Relaxed structures from a DFT study of Mo(NH2)Br adsorbed on Mo/N-terminated β-Mo2N(001)

They can include metastable forms and reference structures, such as a clean host or a free molecule. Learned potentials proposed many of the starting structures, and made any amorphous part.

A slab (BrH2Mo73N37), relaxed in rev-vdW-DF2 with the first 72 atoms held:
113
Lattice="12.0037 0 0 -3.0009 9.0027 0 0 0 25" pbc="T T F"
Mo 1.511 1.5 6
Mo 7.512 1.5 6
Mo -1.49 4.501 6
Mo 4.511 4.501 6
Mo 1.51 7.502 6
Mo 7.512 7.502 6
N 0.01 0 6.094
N 6.012 0 6.094
N 3.011 3.001 6.094
N 9.013 3.001 6.094
N 0.01 6.002 6.094
N 6.012 6.002 6.094
Mo 4.511 1.5 6.188
Mo 10.513 1.5 6.188
Mo 1.511 4.501 6.188
Mo 7.512 4.501 6.188
Mo -1.49 7.502 6.188
Mo 4.511 7.502 6.188
Mo 3.011 0 7.997
Mo 9.013 0 7.997
Mo 0.01 3.001 7.997
Mo 6.012 3.001 7.997
Mo 3.011 6.002 7.997
Mo 9.013 6.002 7.997
N 1.511 1.5 8.091
N 7.512 1.5 8.091
N -1.49 4.501 8.091
N 4.511 4.501 8.091
N 1.51 7.502 8.091
N 7.512 7.502 8.091
Mo 0.01 0 8.185
Mo 6.012 0 8.185
Mo 3.011 3.001 8.185
Mo 9.013 3.001 8.185
Mo 0.01 6.002 8.185
Mo 6.012 6.002 8.185
Mo 4.511 1.5 9.993
Mo 10.513 1.5 9.993
Mo 1.511 4.501 9.993
Mo 7.512 4.501 9.993
Mo -1.49 7.502 9.993
Mo 4.511 7.502 9.993
N 3.011 0 10.088
N 9.013 0 10.088
N 0.01 3.001 10.088
N 6.012 3.001 10.088
N 3.011 6.002 10.088
N 9.013 6.002 10.088
Mo 1.511 1.5 10.182
Mo 7.512 1.5 10.182
Mo -1.49 4.501 10.182
Mo 4.511 4.501 10.182
Mo 1.51 7.502 10.182
Mo 7.512 7.502 10.182
Mo 0.01 0 11.99
Mo 6.012 0 11.99
Mo 3.011 3.001 11.99
Mo 9.013 3.001 11.99
Mo 0.01 6.002 11.99
Mo 6.012 6.002 11.99
N 4.511 1.5 12.084
N 10.513 1.5 12.084
N 1.511 4.501 12.084
N 7.512 4.501 12.084
N -1.49 7.502 12.084
N 4.511 7.502 12.084
Mo 3.011 0 12.178
Mo 9.013 0 12.178
Mo 0.01 3.001 12.178
Mo 6.012 3.001 12.178
Mo 3.011 6.002 12.178
Mo 9.013 6.002 12.178
N 3.011 3 14.022
N 0.01 6.013 14.037
N 3.028 8.991 14.046
N -0.003 0.016 14.065
N 9.017 3.005 14.067
Mo 4.533 4.461 14.066
N 6.009 5.999 14.054
Mo 1.482 7.525 14.051
Mo 1.513 1.546 14.178
Mo 7.537 1.477 14.164
Mo -1.459 4.506 14.165
Mo 1.467 4.455 14.24
Mo 7.493 7.513 14.173
Mo 4.586 7.564 14.23
Mo 4.505 1.474 14.251
Mo 10.485 1.482 14.261
Mo 7.499 4.489 14.265
Mo -1.492 7.534 14.25
Mo 6.031 0.04 16.041
Mo 6.023 2.991 15.963
Mo 8.991 6.001 15.968
Mo 0.015 8.986 15.966
Mo 6.004 8.988 15.996
Mo 2.945 2.986 16.122
Mo 8.979 3.001 16.061
Mo 0.101 3.099 16.07
Mo -0.026 5.945 16.096
Mo 6.05 6.022 16.055
Mo -2.991 8.984 16.055
N 4.577 4.473 16.188
N 1.517 7.549 16.167
N 1.491 1.446 16.333
N 10.446 4.486 16.299
Mo 2.89 5.875 16.284
N 7.535 1.488 16.36
N 7.515 7.517 16.368
Mo 1.785 4.793 17.955
N 3.056 3.172 18.272
H 4.01 3.366 18.602
Br -0.046 6.385 18.734
H 2.68 2.375 18.797

A slab (BrH2Mo73N37), relaxed in rev-vdW-DF2 with the first 72 atoms held:
113
Lattice="12.0037 0 0 -3.0009 9.0027 0 0 0 25" pbc="T T F"
Mo 1.511 1.5 6
Mo 7.512 1.5 6
Mo -1.49 4.501 6
Mo 4.511 4.501 6
Mo 1.51 7.502 6
Mo 7.512 7.502 6
N 0.01 0 6.094
N 6.012 0 6.094
N 3.011 3.001 6.094
N 9.013 3.001 6.094
N 0.01 6.002 6.094
N 6.012 6.002 6.094
Mo 4.511 1.5 6.188
Mo 10.513 1.5 6.188
Mo 1.511 4.501 6.188
Mo 7.512 4.501 6.188
Mo -1.49 7.502 6.188
Mo 4.511 7.502 6.188
Mo 3.011 0 7.997
Mo 9.013 0 7.997
Mo 0.01 3.001 7.997
Mo 6.012 3.001 7.997
Mo 3.011 6.002 7.997
Mo 9.013 6.002 7.997
N 1.511 1.5 8.091
N 7.512 1.5 8.091
N -1.49 4.501 8.091
N 4.511 4.501 8.091
N 1.51 7.502 8.091
N 7.512 7.502 8.091
Mo 0.01 0 8.185
Mo 6.012 0 8.185
Mo 3.011 3.001 8.185
Mo 9.013 3.001 8.185
Mo 0.01 6.002 8.185
Mo 6.012 6.002 8.185
Mo 4.511 1.5 9.993
Mo 10.513 1.5 9.993
Mo 1.511 4.501 9.993
Mo 7.512 4.501 9.993
Mo -1.49 7.502 9.993
Mo 4.511 7.502 9.993
N 3.011 0 10.088
N 9.013 0 10.088
N 0.01 3.001 10.088
N 6.012 3.001 10.088
N 3.011 6.002 10.088
N 9.013 6.002 10.088
Mo 1.511 1.5 10.182
Mo 7.512 1.5 10.182
Mo -1.49 4.501 10.182
Mo 4.511 4.501 10.182
Mo 1.51 7.502 10.182
Mo 7.512 7.502 10.182
Mo 0.01 0 11.99
Mo 6.012 0 11.99
Mo 3.011 3.001 11.99
Mo 9.013 3.001 11.99
Mo 0.01 6.002 11.99
Mo 6.012 6.002 11.99
N 4.511 1.5 12.084
N 10.513 1.5 12.084
N 1.511 4.501 12.084
N 7.512 4.501 12.084
N -1.49 7.502 12.084
N 4.511 7.502 12.084
Mo 3.011 0 12.178
Mo 9.013 0 12.178
Mo 0.01 3.001 12.178
Mo 6.012 3.001 12.178
Mo 3.011 6.002 12.178
Mo 9.013 6.002 12.178
N 6.015 0 14.045
N 3.028 2.982 14.044
N 8.999 3.019 14.043
N 6.011 6.005 14.048
N -0.001 0.008 14.072
Mo 1.491 1.497 14.14
Mo 7.5 1.509 14.148
Mo 4.522 4.49 14.148
N 0.023 5.99 14.071
Mo 1.51 7.483 14.13
Mo -1.473 4.506 14.15
Mo 7.459 4.458 14.248
Mo -1.482 7.503 14.234
Mo 7.507 7.526 14.15
Mo 4.56 1.537 14.25
Mo 10.52 1.513 14.251
Mo 1.507 4.487 14.251
Mo 4.513 7.505 14.252
Mo 3.052 0.033 16.001
Mo 6.053 0.001 16.041
Mo 9.016 0 15.986
Mo 9.018 2.945 16.033
Mo 0.011 3 15.981
Mo 3 3.041 16.032
Mo 6.02 3.009 15.978
Mo 3.013 6.005 15.976
Mo 5.955 5.993 16.042
Mo 8.982 5.987 16.004
Mo -2.861 8.884 16.144
Mo -0.132 6.127 16.171
N 1.571 7.478 16.241
N 1.505 1.546 16.259
N 7.503 1.507 16.338
N 10.51 4.438 16.279
N 4.511 4.484 16.34
N 7.444 7.513 16.277
Mo -1.473 7.462 17.84
N 9.068 6.055 18.165
H 9.341 5.152 18.569
H 8.179 6.357 18.581
Br 3.194 0.14 18.677
